Relaxed structures: Fd-3m ZnAl2O4(100) on Fd-3m Ge(100)

1 cell of ZnAl2O4(100) on 2 of Ge(100), with [01-1] along [001]; the film is strained by −0.7% and −0.7% in the plane and +0.9% along its normal. The learned potential PET-MAD placed the film on the substrate, for up to three pairs of terminations. DFT then relaxed up to 6 Å on each side of the interface, with the rest of the substrate held and the rest of the film rigid, and the same atoms of each slab alone.

The interface (18 Al, 32 Ge, 4 H, 36 O and 9 Zn atoms), relaxed in r2SCAN+rVV10:
99
Lattice="4.0008 4.0008 0 -4.0008 4.0008 0 0 0 56" pbc="T T F"
H -1.188 2.007 7.016
H 1.194 2.016 7.011
H -1.188 6.008 7.016
H 1.194 6.016 7.011
Ge 0.005 2.009 7.956
Ge 0.005 6.01 7.956
Ge 0.003 0.008 9.333
Ge 0.003 4.009 9.333
Ge -1.997 4.005 10.742
Ge 2.004 4.005 10.742
Ge -2 2.005 12.163
Ge 2.001 2.005 12.163
Ge 0 2 13.58
Ge 0 6.001 13.58
Ge 0 0 14.994
Ge 0 4.001 14.994
Ge -2 4.001 16.409
Ge 2 4.001 16.409
Ge -2 2 17.823
Ge 2 2 17.823
Ge 0 2 19.238
Ge 0 6.001 19.238
Ge 0 0 20.652
Ge 0 4.001 20.652
Ge -2 4.001 22.067
Ge 2 4.001 22.067
Ge -2 2 23.481
Ge 2 2 23.481
Ge 0.007 6.008 24.848
Ge 0.007 2.012 24.95
Ge 0.086 4.09 26.322
Ge -0.048 7.936 26.315
Ge -1.987 4.135 27.603
Ge 2.051 4.113 27.897
Ge 1.529 1.989 29.128
Ge -1.36 2.38 29.206
O -0.609 3.649 30.433
Al -0.389 5.41 30.351
O 1.296 5.968 30.398
Zn 0.822 0.981 31.333
O -0.426 5.573 32.159
O 1.368 3.862 32.282
Al 1.518 5.68 32.322
O -0.574 1.769 32.43
Al -0.439 3.646 32.35
O -2.393 3.623 32.473
Zn 2.5 2.76 33.328
O -0.592 3.577 34.248
O 1.627 5.823 34.232
Al -0.482 1.691 34.38
Al -2.479 3.71 34.368
O 1.419 1.601 34.484
O 3.63 3.806 34.497
Zn 0.525 4.7 35.373
O -0.374 1.587 36.274
O -2.577 3.814 36.274
Al 1.525 1.7 36.4
Al 3.525 3.701 36.399
O 1.626 3.588 36.526
O -0.576 5.815 36.525
Zn -1.476 2.7 37.416
O 1.638 1.801 38.307
O 3.412 3.6 38.306
Al 1.524 3.701 38.432
Al -0.476 5.701 38.432
O -0.362 3.801 38.558
O 1.411 5.6 38.559
Zn 0.524 0.699 39.449
O 1.424 3.814 40.339
O -0.374 5.588 40.339
Al -0.476 3.701 40.464
Al 1.525 5.701 40.465
O -0.576 1.814 40.59
O -2.375 3.588 40.591
Zn 2.524 2.7 41.481
O -0.589 3.6 42.372
O 1.638 5.801 42.372
Al -0.476 1.7 42.497
Al -2.476 3.701 42.498
O 1.411 1.599 42.624
O 3.638 3.801 42.623
Zn 0.574 4.65 43.5
O -0.373 1.593 44.42
O -2.585 3.795 44.405
Al 1.54 1.697 44.515
Al 3.518 3.727 44.542
O -0.522 5.843 44.572
O 1.655 3.58 44.691
Zn -1.609 2.569 45.547
O -2.274 5.716 46.35
Al -0.383 5.675 46.379
O 3.448 3.543 46.616
O -0.477 3.83 46.612
Al 1.506 3.558 46.733
O 1.382 5.432 46.772
Zn -3.232 4.719 47.772
Al -0.778 3.283 48.296
O 0.826 2.734 48.434
O -2.222 3.72 48.972

The strained slab of Fd-3m ZnAl2O4(100) alone (18 Al, 36 O and 9 Zn atoms), relaxed in r2SCAN+rVV10:
63
Lattice="4.0008 4.0008 0 -4.0008 4.0008 0 0 0 33.6" pbc="T T F"
O -0.41 7.458 7.274
O -1.401 4.401 7.814
Al -0.84 6.001 7.923
Zn -3.418 4.485 8.46
Al -0.593 3.741 9.517
O 1.275 3.877 9.479
O -0.606 1.798 9.644
O -0.326 5.726 9.629
O -2.437 3.525 9.898
Al 1.52 5.637 9.869
Zn 2.423 2.861 10.689
O -0.576 3.596 11.555
Al -0.423 1.732 11.7
Al -2.454 3.713 11.732
O 1.691 5.778 11.676
O 1.445 1.626 11.827
O 3.647 3.835 11.845
Zn 0.498 4.678 12.743
O -0.348 1.616 13.626
O -2.552 3.843 13.626
Al 1.55 1.729 13.752
Al 3.55 3.729 13.751
O 1.651 3.616 13.877
O -0.55 5.844 13.877
Zn -1.451 2.729 14.768
O 1.663 1.829 15.659
O 3.437 3.628 15.658
Al 1.55 3.729 15.784
Al -0.451 5.729 15.784
O -0.337 3.83 15.909
O 1.436 5.629 15.911
Zn 0.55 0.727 16.8
O 1.449 3.843 17.691
O -0.348 5.617 17.691
Al -0.451 3.729 17.816
Al 1.551 5.729 17.817
O -0.55 1.843 17.942
O -2.35 3.616 17.942
Zn 2.55 2.729 18.833
O -0.564 3.628 19.723
O 1.663 5.83 19.724
Al -0.451 1.728 19.849
Al -2.451 3.729 19.849
O 1.436 1.628 19.976
O 3.664 3.83 19.974
Zn 0.599 4.678 20.852
O -0.348 1.621 21.772
O -2.559 3.824 21.757
Al 1.566 1.726 21.867
Al 3.543 3.756 21.894
O -0.496 5.872 21.924
O 1.68 3.609 22.043
Zn -1.584 2.597 22.899
O -2.248 5.745 23.701
Al -0.357 5.703 23.731
O 3.473 3.572 23.968
O -0.451 3.859 23.964
Al 1.532 3.587 24.085
O 1.408 5.46 24.123
Zn -3.206 4.748 25.124
Al -0.752 3.312 25.648
O 0.852 2.763 25.786
O -2.197 3.748 26.324

The interface (18 Al, 32 Ge, 4 H, 36 O and 9 Zn atoms), relaxed in r2SCAN+rVV10:
99
Lattice="4.0008 4.0008 0 -4.0008 4.0008 0 0 0 56" pbc="T T F"
H -1.188 2.007 6.78
H 1.194 2.016 6.775
H -1.188 6.008 6.78
H 1.194 6.016 6.775
Ge 0.005 2.009 7.719
Ge 0.005 6.01 7.719
Ge 0.003 0.008 9.097
Ge 0.003 4.009 9.097
Ge -1.997 4.005 10.506
Ge 2.004 4.005 10.506
Ge -2 2.005 11.927
Ge 2.001 2.005 11.927
Ge 0 2 13.343
Ge 0 6.001 13.343
Ge 0 0 14.758
Ge 0 4.001 14.758
Ge -2 4.001 16.172
Ge 2 4.001 16.172
Ge -2 2 17.587
Ge 2 2 17.587
Ge 0 2 19.001
Ge 0 6.001 19.001
Ge 0 0 20.416
Ge 0 4.001 20.416
Ge -2 4.001 21.83
Ge 2 4.001 21.83
Ge -2 2 23.245
Ge 2 2 23.245
Ge 0.008 2.016 24.603
Ge -0.008 6.005 24.72
Ge 0.042 0.097 26.069
Ge -0.052 3.922 26.094
Ge 2 4.112 27.393
Ge -2.029 3.95 27.635
Ge -1.271 6.091 28.639
Ge 1.259 5.977 28.985
O 0.162 0.516 30.268
O 2.078 2.709 30.286
Al 2.507 4.393 30.498
Zn 1.088 1.569 31.431
O 1.994 4.725 32.288
O 0.289 6.423 32.547
Al -1.935 2.623 32.638
O -0.021 2.758 32.638
O -1.759 4.503 32.67
Al 0.121 4.653 32.686
Zn 3.129 3.591 33.481
O -1.759 2.709 34.498
O 0.015 4.478 34.523
Al 0.124 2.594 34.586
Al -1.894 4.614 34.595
O 0.211 0.709 34.695
O 2.012 2.506 34.698
Zn 1.119 5.616 35.63
O 0.226 2.505 36.497
O -2.002 4.708 36.497
Al 0.112 0.605 36.622
Al 2.112 2.606 36.623
O 2.226 4.506 36.748
O -0.001 6.708 36.748
Zn -0.889 3.606 37.639
O 0.011 0.492 38.529
O 2.213 2.719 38.53
Al 2.112 4.606 38.655
Al 0.112 6.607 38.655
O -1.989 2.492 38.782
O 0.212 4.72 38.78
Zn 1.111 1.606 39.671
O 1.999 4.708 40.562
O 0.226 6.506 40.562
Al -1.889 2.606 40.688
Al 0.112 4.606 40.687
O -0.001 2.707 40.813
O -1.775 4.506 40.813
Zn 3.112 3.606 41.704
O -1.788 2.719 42.595
O 0.011 4.493 42.594
Al 0.112 2.606 42.72
Al -1.889 4.606 42.72
O 0.212 0.719 42.845
O 2.011 2.492 42.847
Zn 1.161 5.557 43.724
O 0.218 2.502 44.643
O -1.998 4.7 44.626
Al 2.131 2.602 44.739
Al 0.105 0.635 44.766
O 0.069 6.753 44.796
O 2.244 4.486 44.913
Zn -1.021 3.475 45.769
O 2.316 2.622 46.571
Al 0.205 6.583 46.605
O 0.034 0.451 46.841
O 0.114 4.737 46.831
O -2.029 2.34 46.998
Al 2.091 4.465 46.954
Zn 1.348 1.637 48.003
Al -0.2 4.188 48.513
O 1.401 3.627 48.655
O -1.632 4.642 49.201

The strained slab of Fd-3m ZnAl2O4(100) alone (18 Al, 36 O and 9 Zn atoms), relaxed in r2SCAN+rVV10:
63
Lattice="4.0008 4.0008 0 -4.0008 4.0008 0 0 0 33.6" pbc="T T F"
O 2.08 2.891 7.271
O -0.93 1.947 7.81
Al 2.51 4.347 7.92
Zn 1.085 1.863 8.456
Al -1.74 2.608 9.514
O 0.393 6.474 9.474
O -1.727 4.551 9.639
O 1.994 4.625 9.625
O 0.104 2.825 9.893
Al 0.148 4.715 9.864
Zn 3.246 3.489 10.685
O -1.757 2.755 11.551
Al 0.123 2.639 11.727
Al -1.911 4.617 11.695
O -0.023 4.574 11.671
O 0.222 0.726 11.822
O 2.024 2.514 11.841
Zn 1.169 5.673 12.738
O 0.231 2.521 13.621
O -1.996 4.724 13.621
Al 0.117 0.621 13.746
Al 2.118 2.622 13.747
O 2.232 4.522 13.872
O 0.004 6.724 13.873
Zn -0.883 3.621 14.763
O 0.016 0.508 15.654
O 2.218 2.735 15.654
Al 2.117 4.622 15.779
Al 0.118 6.622 15.78
O -1.984 2.508 15.906
O 0.218 4.735 15.905
Zn 1.116 1.621 16.796
O 2.005 4.724 17.686
O 0.231 6.521 17.686
Al -1.883 2.622 17.812
Al 0.117 4.622 17.811
O 0.004 2.723 17.938
O -1.769 4.522 17.938
Zn 3.118 3.622 18.828
O -1.783 2.735 19.72
O 0.016 4.509 19.719
Al 0.118 2.621 19.845
Al -1.883 4.622 19.845
O 0.218 0.735 19.97
O 2.017 2.508 19.971
Zn 1.167 5.572 20.848
O 0.223 2.517 21.767
O -1.993 4.716 21.751
Al 0.111 0.651 21.891
Al 2.136 2.618 21.863
O 0.074 6.768 21.921
O 2.25 4.502 22.038
Zn -1.016 3.491 22.893
O 2.321 2.637 23.695
Al 0.211 6.598 23.729
O 0.039 0.467 23.965
O 0.12 4.752 23.956
O -2.023 2.356 24.122
Al 2.097 4.481 24.078
Zn 1.354 1.653 25.128
Al -0.194 4.203 25.638
O 1.407 3.643 25.779
O -1.627 4.658 26.325
